Relaxed surfaces of MnTi3O8 (P-4m2)

Miller indices refer to the conventional cell with roughly a = 3.8 Å, c = 9.4 Å. A slab's termination, or an adsorbate's site, needn't be the most stable one. Unless it was free, the lattice is the bulk crystal's, which may come from another functional.

A (112) slab with H2O added as an adsorbate (2 H, 8 Mn, 65 O and 24 Ti atoms, net moment 24 μB), relaxed in r2SCAN with the first 32 atoms held:
99
Lattice="10.6119 0 0 0 10.8682 0 0 0 23.6275" pbc="T T F"
O 2.507 2.577 6.142
O 7.814 2.576 6.143
O 1.387 5.357 6.167
O 6.693 5.356 6.168
O 2.52 8.159 6.215
O 7.826 8.16 6.214
O 1.38 10.65 6.231
O 6.687 10.651 6.231
Ti 1.512 1.368 7.136
Ti 6.818 1.368 7.137
Ti 2.419 4.13 7.119
Ti 7.726 4.13 7.12
Ti 1.541 6.9 7.144
Ti 6.847 6.9 7.142
Mn 2.452 9.611 7.248
Mn 7.759 9.611 7.249
O 2.692 5.987 8.147
O 7.999 5.988 8.146
O 2.674 0.47 8.166
O 7.979 0.469 8.168
O 1.315 3.257 8.186
O 6.622 3.258 8.188
O 5.267 1.214 8.35
O 4.01 3.957 8.326
O 9.316 3.958 8.328
O 1.423 8.673 8.301
O 6.729 8.673 8.301
O 4.073 9.343 8.335
O 9.379 9.343 8.336
O 10.573 1.214 8.35
O 5.273 6.755 8.353
O 10.58 6.755 8.356
Ti 4.112 0.138 9.422
Ti 9.416 0.139 9.427
Ti 5.158 2.927 9.39
Ti 10.462 2.926 9.389
Ti 4.091 5.702 9.403
Ti 9.379 5.696 9.423
Mn 5.238 8.341 9.393
Mn 10.542 8.335 9.388
O 3.926 1.875 10.337
O 0.033 4.633 10.338
O 3.946 7.393 10.339
O 9.248 7.388 10.34
O 0.051 9.96 10.347
O 5.361 9.959 10.347
O 9.24 1.873 10.356
O 5.33 4.628 10.351
O 1.28 2.527 10.774
O 6.568 2.52 10.796
O 2.693 5.321 10.767
O 7.98 5.3 10.786
O 1.291 7.875 10.794
O 6.595 7.869 10.795
O 2.708 10.634 10.78
O 8.008 10.635 10.783
Ti 2.531 1.498 11.729
Ti 7.81 1.488 11.719
Ti 1.466 4.252 11.683
Mn 2.584 6.933 11.74
Mn 7.882 6.91 11.732
Ti 1.457 9.576 11.706
Ti 6.759 9.563 11.723
Ti 6.695 4.247 11.757
O 2.628 3.203 12.747
O 1.364 0.441 12.776
O 6.674 0.433 12.785
O 7.923 3.181 12.787
O 1.415 5.923 12.789
O 6.718 5.927 12.799
O 2.622 8.52 12.771
O 7.935 8.51 12.774
O 3.979 1.157 12.947
O 0.013 3.929 12.935
O 4.053 6.595 12.862
O 9.367 6.584 12.851
O 9.248 1.135 12.986
O 5.287 3.93 13
O 0.037 9.288 12.969
O 5.35 9.284 12.971
Mn 5.107 5.65 13.892
Mn 10.433 5.653 13.87
Ti 10.393 0.238 13.969
Ti 5.095 0.273 13.982
Ti 9.487 3.034 13.971
Ti 4.211 8.369 13.99
Ti 9.511 8.357 13.978
Ti 4.084 3.002 14.127
O 10.6 1.831 14.938
O 9.379 4.59 14.91
O 5.201 7.131 14.912
O 10.506 7.104 14.905
O 5.221 1.818 14.986
O 4.08 4.649 14.955
O 4.058 9.928 14.958
O 9.385 9.9 14.969
H 1.555 2.194 15.25
O 2.537 2.301 15.404
H 2.793 1.745 16.147

A (112) slab with H2O added as an adsorbate (2 H, 8 Mn, 65 O and 24 Ti atoms, net moment 24 μB), relaxed in r2SCAN with the first 32 atoms held:
99
Lattice="10.6119 0 0 0 10.8682 0 0 0 23.6275" pbc="T T F"
O 2.507 2.577 6.142
O 7.814 2.576 6.143
O 1.387 5.357 6.167
O 6.693 5.356 6.168
O 2.52 8.159 6.215
O 7.826 8.16 6.214
O 1.38 10.65 6.231
O 6.687 10.651 6.231
Ti 1.512 1.368 7.136
Ti 6.818 1.368 7.137
Ti 2.419 4.13 7.119
Ti 7.726 4.13 7.12
Ti 1.541 6.9 7.144
Ti 6.847 6.9 7.142
Mn 2.452 9.611 7.248
Mn 7.759 9.611 7.249
O 2.692 5.987 8.147
O 7.999 5.988 8.146
O 2.674 0.47 8.166
O 7.979 0.469 8.168
O 1.315 3.257 8.186
O 6.622 3.258 8.188
O 5.267 1.214 8.35
O 4.01 3.957 8.326
O 9.316 3.958 8.328
O 1.423 8.673 8.301
O 6.729 8.673 8.301
O 4.073 9.343 8.335
O 9.379 9.343 8.336
O 10.573 1.214 8.35
O 5.273 6.755 8.353
O 10.58 6.755 8.356
Ti 4.112 0.139 9.422
Ti 9.416 0.139 9.426
Ti 5.158 2.927 9.391
Ti 10.462 2.926 9.389
Ti 4.091 5.702 9.403
Ti 9.379 5.697 9.423
Mn 5.238 8.341 9.393
Mn 10.542 8.335 9.389
O 3.925 1.875 10.335
O 0.032 4.632 10.339
O 3.945 7.394 10.338
O 9.247 7.388 10.34
O 0.051 9.96 10.347
O 5.36 9.958 10.348
O 9.24 1.873 10.356
O 5.33 4.628 10.352
O 1.28 2.526 10.775
O 6.568 2.52 10.795
O 2.692 5.321 10.766
O 7.98 5.3 10.785
O 1.289 7.875 10.794
O 6.595 7.868 10.795
O 2.707 10.634 10.78
O 8.008 10.634 10.782
Ti 2.531 1.498 11.73
Ti 7.81 1.488 11.718
Ti 1.467 4.252 11.683
Mn 2.584 6.932 11.739
Mn 7.881 6.91 11.732
Ti 1.456 9.577 11.706
Ti 6.759 9.563 11.722
Ti 6.697 4.247 11.757
O 2.63 3.204 12.745
O 1.364 0.441 12.778
O 6.674 0.433 12.783
O 7.925 3.181 12.786
O 1.415 5.922 12.788
O 6.718 5.927 12.799
O 2.621 8.519 12.77
O 7.936 8.509 12.773
O 3.981 1.159 12.944
O 0.016 3.926 12.937
O 4.055 6.597 12.857
O 9.367 6.582 12.85
O 9.247 1.134 12.984
O 5.29 3.93 13.003
O 0.036 9.287 12.969
O 5.352 9.282 12.974
Mn 5.103 5.65 13.891
Mn 10.433 5.652 13.87
Ti 10.391 0.236 13.968
Ti 5.096 0.274 13.981
Ti 9.488 3.032 13.973
Ti 4.208 8.371 13.99
Ti 9.511 8.355 13.978
Ti 4.087 3.002 14.127
O 10.596 1.827 14.939
O 9.378 4.589 14.91
O 5.193 7.13 14.913
O 10.505 7.103 14.905
O 5.221 1.815 14.987
O 4.071 4.65 14.951
O 4.052 9.931 14.956
O 9.382 9.898 14.968
H 1.566 2.185 15.253
O 2.547 2.28 15.403
H 2.813 1.651 16.081

A (112) slab with NH3 added as an adsorbate (3 H, 8 Mn, 1 N, 64 O and 24 Ti atoms, net moment 24 μB), relaxed in r2SCAN with the first 32 atoms held:
100
Lattice="10.6119 0 0 0 10.8682 0 0 0 23.6275" pbc="T T F"
O 2.507 2.577 6.142
O 7.814 2.576 6.143
O 1.387 5.357 6.167
O 6.693 5.356 6.168
O 2.52 8.159 6.215
O 7.826 8.16 6.214
O 1.38 10.65 6.231
O 6.687 10.651 6.231
Ti 1.512 1.368 7.136
Ti 6.818 1.368 7.137
Ti 2.419 4.13 7.119
Ti 7.726 4.13 7.12
Ti 1.541 6.9 7.144
Ti 6.847 6.9 7.142
Mn 2.452 9.611 7.248
Mn 7.759 9.611 7.249
O 2.692 5.987 8.147
O 7.999 5.988 8.146
O 2.674 0.47 8.166
O 7.979 0.469 8.168
O 1.315 3.257 8.186
O 6.622 3.258 8.188
O 5.267 1.214 8.35
O 4.01 3.957 8.326
O 9.316 3.958 8.328
O 1.423 8.673 8.301
O 6.729 8.673 8.301
O 4.073 9.343 8.335
O 9.379 9.343 8.336
O 10.573 1.214 8.35
O 5.273 6.755 8.353
O 10.58 6.755 8.356
Ti 4.107 0.141 9.427
Ti 9.42 0.136 9.421
Ti 5.156 2.924 9.388
Ti 10.463 2.93 9.39
Ti 4.089 5.703 9.406
Ti 9.384 5.696 9.42
Mn 5.236 8.34 9.39
Mn 10.544 8.335 9.391
O 9.232 1.876 10.342
O 0.034 4.629 10.344
O 5.331 4.631 10.345
O 3.945 7.392 10.342
O 9.249 7.389 10.338
O 5.355 9.957 10.347
O 3.935 1.869 10.356
O 0.053 9.959 10.351
O 1.278 2.52 10.786
O 6.569 2.527 10.781
O 2.691 5.319 10.773
O 7.984 5.301 10.779
O 1.292 7.877 10.8
O 6.594 7.866 10.787
O 2.707 10.637 10.794
O 8.009 10.628 10.767
Ti 2.52 1.497 11.741
Ti 7.812 1.49 11.698
Ti 1.47 4.248 11.701
Ti 6.7 4.254 11.742
Mn 2.583 6.931 11.743
Mn 7.882 6.911 11.727
Ti 1.454 9.575 11.719
Ti 6.763 9.562 11.707
O 1.355 0.444 12.796
O 6.667 0.428 12.752
O 2.644 3.202 12.752
O 7.912 3.175 12.779
O 1.412 5.92 12.794
O 6.721 5.933 12.793
O 9.368 6.581 12.843
O 2.627 8.52 12.777
O 7.937 8.51 12.762
O 9.255 1.132 12.94
O 4.046 6.592 12.875
O 3.949 1.153 13.008
O 0.02 3.914 12.953
O 5.294 3.947 12.982
O 0.042 9.278 12.98
O 5.358 9.274 12.974
Mn 5.108 5.644 13.894
Mn 10.421 5.645 13.87
Ti 10.363 0.243 13.973
Ti 5.123 0.253 13.977
Ti 9.46 3.026 13.973
Ti 9.505 8.349 13.974
Ti 4.216 8.364 13.995
Ti 4.139 2.967 14.112
O 5.329 1.809 14.94
O 9.359 4.593 14.905
O 5.2 7.126 14.919
O 10.491 7.094 14.909
O 10.489 1.808 14.968
O 4.105 4.629 14.963
O 4.085 9.926 14.975
O 9.342 9.895 14.953
H 1.678 2.273 15.406
N 2.667 2.353 15.666
H 2.945 1.461 16.065
H 2.732 3.045 16.407

A (112) slab with NH3 added as an adsorbate (3 H, 8 Mn, 1 N, 64 O and 24 Ti atoms, net moment 24 μB), relaxed in r2SCAN with the first 32 atoms held:
100
Lattice="10.6119 0 0 0 10.8682 0 0 0 23.6275" pbc="T T F"
O 2.507 2.577 6.142
O 7.814 2.576 6.143
O 1.387 5.357 6.167
O 6.693 5.356 6.168
O 2.52 8.159 6.215
O 7.826 8.16 6.214
O 1.38 10.65 6.231
O 6.687 10.651 6.231
Ti 1.512 1.368 7.136
Ti 6.818 1.368 7.137
Ti 2.419 4.13 7.119
Ti 7.726 4.13 7.12
Ti 1.541 6.9 7.144
Ti 6.847 6.9 7.142
Mn 2.452 9.611 7.248
Mn 7.759 9.611 7.249
O 2.692 5.987 8.147
O 7.999 5.988 8.146
O 2.674 0.47 8.166
O 7.979 0.469 8.168
O 1.315 3.257 8.186
O 6.622 3.258 8.188
O 5.267 1.214 8.35
O 4.01 3.957 8.326
O 9.316 3.958 8.328
O 1.423 8.673 8.301
O 6.729 8.673 8.301
O 4.073 9.343 8.335
O 9.379 9.343 8.336
O 10.573 1.214 8.35
O 5.273 6.755 8.353
O 10.58 6.755 8.356
Ti 4.101 0.145 9.428
Ti 9.397 0.137 9.445
Ti 5.156 2.918 9.387
Ti 10.469 2.911 9.391
Ti 4.095 5.696 9.403
Ti 9.407 5.688 9.395
Mn 5.236 8.342 9.387
Mn 10.536 8.345 9.388
O 9.235 1.872 10.349
O 0.051 4.633 10.336
O 5.354 4.628 10.331
O 3.948 7.386 10.343
O 9.239 7.394 10.326
O 5.347 9.961 10.342
O 3.931 1.875 10.355
O 0.038 9.954 10.354
O 1.279 2.524 10.795
O 6.581 2.507 10.78
O 2.715 5.308 10.789
O 8.013 5.302 10.76
O 1.297 7.869 10.799
O 6.58 7.87 10.798
O 2.685 10.646 10.784
O 7.972 10.634 10.789
Ti 7.809 1.441 11.723
Ti 2.515 1.475 11.75
Ti 6.777 4.231 11.677
Ti 1.462 4.255 11.697
Mn 2.599 6.938 11.74
Mn 7.891 6.932 11.706
Ti 1.458 9.555 11.729
Ti 6.666 9.551 11.775
O 1.365 0.43 12.816
O 6.684 0.433 12.841
O 2.613 3.195 12.795
O 7.919 3.179 12.777
O 1.421 5.925 12.8
O 6.742 5.91 12.759
O 9.38 6.602 12.814
O 2.641 8.529 12.756
O 7.899 8.498 12.781
O 9.284 1.143 12.929
O 0.009 3.933 12.944
O 5.327 3.937 12.934
O 4.051 6.609 12.912
O 3.955 1.149 12.977
O 0.028 9.273 12.97
O 5.264 9.311 12.957
Mn 10.402 5.647 13.846
Mn 5.181 5.657 13.842
Ti 5.095 0.264 14.018
Ti 10.383 0.266 13.994
Ti 4.183 3.046 13.996
Ti 9.465 3.025 13.978
Ti 9.482 8.37 13.964
Ti 4.179 8.31 14.125
O 4.096 4.646 14.911
O 9.344 4.612 14.887
O 5.373 7.121 14.859
O 10.477 7.108 14.903
O 10.461 1.817 14.982
O 5.187 1.853 14.98
O 9.358 9.904 14.962
O 4.191 9.915 15.067
H 1.698 7.543 15.353
N 2.698 7.477 15.557
H 2.922 6.489 15.666
H 2.865 7.916 16.458

A (112) slab with NH3 added as an adsorbate (3 H, 8 Mn, 1 N, 64 O and 24 Ti atoms, net moment 24 μB), relaxed in r2SCAN with the first 32 atoms held:
100
Lattice="10.6119 0 0 0 10.8682 0 0 0 23.6275" pbc="T T F"
O 2.507 2.577 6.142
O 7.814 2.576 6.143
O 1.387 5.357 6.167
O 6.693 5.356 6.168
O 2.52 8.159 6.215
O 7.826 8.16 6.214
O 1.38 10.65 6.231
O 6.687 10.651 6.231
Ti 1.512 1.368 7.136
Ti 6.818 1.368 7.137
Ti 2.419 4.13 7.119
Ti 7.726 4.13 7.12
Ti 1.541 6.9 7.144
Ti 6.847 6.9 7.142
Mn 2.452 9.611 7.248
Mn 7.759 9.611 7.249
O 2.692 5.987 8.147
O 7.999 5.988 8.146
O 2.674 0.47 8.166
O 7.979 0.469 8.168
O 1.315 3.257 8.186
O 6.622 3.258 8.188
O 5.267 1.214 8.35
O 4.01 3.957 8.326
O 9.316 3.958 8.328
O 1.423 8.673 8.301
O 6.729 8.673 8.301
O 4.073 9.343 8.335
O 9.379 9.343 8.336
O 10.573 1.214 8.35
O 5.273 6.755 8.353
O 10.58 6.755 8.356
Ti 4.097 0.136 9.431
Ti 9.411 0.138 9.427
Ti 5.151 2.909 9.385
Ti 10.461 2.916 9.392
Ti 4.091 5.697 9.401
Ti 9.397 5.699 9.403
Mn 5.241 8.338 9.398
Mn 10.545 8.339 9.396
O 3.911 1.875 10.339
O 9.225 1.867 10.339
O 0.036 4.63 10.345
O 5.348 4.634 10.336
O 3.942 7.386 10.335
O 9.262 7.386 10.348
O 0.039 9.953 10.364
O 5.342 9.955 10.357
O 1.254 2.526 10.79
O 6.564 2.514 10.765
O 2.694 5.298 10.771
O 8.026 5.3 10.784
O 1.295 7.876 10.792
O 6.604 7.863 10.792
O 2.687 10.633 10.787
O 7.995 10.617 10.772
Ti 2.482 1.485 11.726
Ti 7.787 1.458 11.716
Ti 1.425 4.282 11.711
Ti 6.759 4.261 11.666
Mn 2.581 6.919 11.728
Ti 6.753 9.53 11.699
Ti 1.437 9.566 11.731
Mn 7.948 6.909 11.782
O 7.903 3.162 12.742
O 1.342 0.442 12.79
O 6.647 0.432 12.781
O 2.6 3.18 12.788
O 1.41 5.931 12.77
O 6.728 5.903 12.794
O 4.074 6.575 12.83
O 2.636 8.503 12.765
O 7.937 8.507 12.78
O 3.96 1.139 12.939
O 9.246 1.124 12.943
O 5.336 3.913 12.946
O 9.369 6.556 12.899
O 0.008 3.934 12.994
O 0.072 9.259 13.018
O 5.362 9.26 12.98
Ti 4.184 2.993 13.945
Mn 5.12 5.638 13.865
Ti 5.074 0.246 13.987
Ti 10.359 0.258 14.009
Ti 9.42 3.014 13.953
Mn 10.455 5.596 14.044
Ti 4.206 8.349 13.97
Ti 9.501 8.338 13.989
O 4.011 4.588 14.875
O 9.215 4.564 14.899
O 5.166 7.077 14.917
O 4.04 9.89 14.95
O 5.175 1.799 14.968
O 10.463 1.831 14.975
O 10.413 7.119 15.014
O 9.322 9.91 14.95
H 2.18 4.999 15.159
N 1.191 4.892 15.414
H 1.015 3.91 15.616
H 1.004 5.429 16.255

A (112) slab (8 Mn, 64 O and 24 Ti atoms, net moment 24 μB), relaxed in r2SCAN with the first 32 atoms held:
96
Lattice="10.6119 0 0 0 10.8682 0 0 0 23.6275" pbc="T T F"
O 2.507 2.577 6.142
O 7.814 2.576 6.143
O 1.387 5.357 6.167
O 6.693 5.356 6.168
O 2.52 8.159 6.215
O 7.826 8.16 6.214
O 1.38 10.65 6.231
O 6.687 10.651 6.231
Ti 1.512 1.368 7.136
Ti 6.818 1.368 7.137
Ti 2.419 4.13 7.119
Ti 7.726 4.13 7.12
Ti 1.541 6.9 7.144
Ti 6.847 6.9 7.142
Mn 2.452 9.611 7.248
Mn 7.759 9.611 7.249
O 2.692 5.987 8.147
O 7.999 5.988 8.146
O 2.674 0.47 8.166
O 7.979 0.469 8.168
O 1.315 3.257 8.186
O 6.622 3.258 8.188
O 5.267 1.214 8.35
O 4.01 3.957 8.326
O 9.316 3.958 8.328
O 1.423 8.673 8.301
O 6.729 8.673 8.301
O 4.073 9.343 8.335
O 9.379 9.343 8.336
O 10.573 1.214 8.35
O 5.273 6.755 8.353
O 10.58 6.755 8.356
Ti 4.104 0.143 9.428
Ti 9.411 0.143 9.428
Ti 5.155 2.92 9.39
Ti 10.462 2.921 9.391
Ti 4.09 5.698 9.405
Ti 9.396 5.698 9.405
Mn 5.233 8.34 9.39
Mn 10.539 8.34 9.391
O 3.923 1.873 10.341
O 9.23 1.873 10.342
O 0.035 4.63 10.344
O 5.341 4.63 10.344
O 3.939 7.39 10.332
O 9.244 7.39 10.333
O 0.04 9.957 10.356
O 5.347 9.957 10.355
O 1.271 2.521 10.784
O 6.577 2.521 10.784
O 2.694 5.303 10.773
O 8 5.304 10.773
O 1.284 7.87 10.796
O 6.59 7.87 10.795
O 2.689 10.631 10.783
O 7.995 10.631 10.783
Ti 2.504 1.473 11.735
Ti 7.81 1.473 11.734
Ti 1.449 4.25 11.699
Ti 6.755 4.25 11.698
Mn 2.579 6.921 11.735
Mn 7.884 6.921 11.735
Ti 1.438 9.564 11.722
Ti 6.744 9.564 11.722
O 1.358 0.436 12.799
O 6.664 0.435 12.799
O 2.614 3.179 12.779
O 7.92 3.178 12.779
O 1.415 5.92 12.788
O 6.721 5.919 12.788
O 4.069 6.586 12.834
O 9.374 6.586 12.835
O 2.623 8.507 12.769
O 7.929 8.507 12.768
O 3.971 1.137 12.937
O 9.277 1.137 12.936
O 0.021 3.923 12.963
O 5.327 3.922 12.962
O 0.046 9.271 12.986
O 5.351 9.272 12.986
Mn 5.106 5.648 13.881
Mn 10.411 5.649 13.881
Ti 5.07 0.26 14.005
Ti 10.376 0.26 14.005
Ti 4.165 3.024 13.992
Ti 9.47 3.024 13.991
Ti 4.195 8.358 13.983
Ti 9.502 8.358 13.984
O 4.036 4.608 14.9
O 9.342 4.608 14.9
O 5.175 7.1 14.914
O 10.481 7.101 14.915
O 5.158 1.811 14.986
O 10.463 1.812 14.987
O 4.033 9.904 14.956
O 9.339 9.905 14.956
